Relaxed point defects in Cu2CdSiTe2Se2 (C2)

Each is one defect in a periodic cell, named by the atoms that it adds and removes. Nearby atoms may have rearranged, and its site needn't be the most stable one. Unless it was free, the lattice is the bulk crystal's, which may come from another functional.

One Se vacancy (Cd8Cu16Se15Si8Te16), relaxed in r2SCAN+rVV10:
63
Lattice="0 -11.8442 0 -9.9919 5.9221 -5.311 5.3133 -5.9221 -10.5438" pbc="T T T"
Cd -4.822 -9.506 -15.19
Cu -2.303 -5.889 -14.529
Se -4.123 -4.514 -13.736
Se -1.481 -7.34 -12.745
Se -1.554 -1.59 -12.671
Cu -3.512 -2.905 -12.063
Cu -3.153 -8.415 -11.589
Te -5.178 -1.048 -11.534
Te 1.114 -10.174 -11.268
Te -5.325 -7.232 -11.296
Te 1.117 -4.231 -11.288
Cd -7.205 -2.862 -10.662
Cd -1.003 -11.875 -10.568
Cd 5.229 -8.925 -10.543
Cd -1.01 -5.902 -10.523
Te -3.155 -4.197 -9.884
Te 3.291 -13.18 -9.826
Te -3.1 -10.155 -9.803
Te 3.157 -7.19 -9.838
Cu -4.978 0.024 -9.223
Cu 1.396 -8.878 -9.07
Cu -4.932 -5.899 -9.141
Cu 1.398 -2.891 -9.103
Se -6.765 -4.465 -8.497
Se -0.453 -7.465 -8.429
Se -0.474 -1.527 -8.435
Se -6.81 1.365 -8.42
Si 4.067 -5.442 -8.2
Si 3.971 -11.67 -7.927
Si -2.345 -8.676 -7.879
Si -2.386 -2.753 -7.947
Se 2.033 -4.51 -7.452
Se -4.293 -1.506 -7.483
Se 2.099 -10.425 -7.373
Se -4.258 -7.446 -7.418
Cu -6.106 -8.861 -6.781
Cu -6.188 -2.832 -6.819
Cu 0.225 -11.81 -6.73
Cu 0.213 -5.906 -6.724
Te -7.944 -7.222 -6.074
Te -1.569 -10.15 -5.967
Te -1.603 -4.23 -6.034
Te -8.138 -1.441 -5.971
Cd -3.714 -5.941 -5.275
Cd 2.573 -3.099 -5.273
Cd -3.687 -0.049 -5.334
Te 0.584 -7.208 -4.556
Te -5.782 -4.121 -4.61
Te -5.773 1.68 -4.609
Te 0.56 -13.097 -4.545
Cu -7.05 -6.146 -4.008
Cu -1.223 -2.947 -3.85
Cu -1.188 -8.875 -3.758
Se -3.085 -7.476 -3.184
Se -3.074 -1.541 -3.203
Si -4.966 -8.731 -2.676
Si 1.319 -11.597 -2.644
Si 1.288 -5.806 -2.573
Si -4.949 -2.761 -2.632
Se -0.59 -4.517 -2.141
Se -0.529 -10.382 -1.997
Cu -2.391 0.01 -1.492
Cu -2.403 -5.947 -1.446
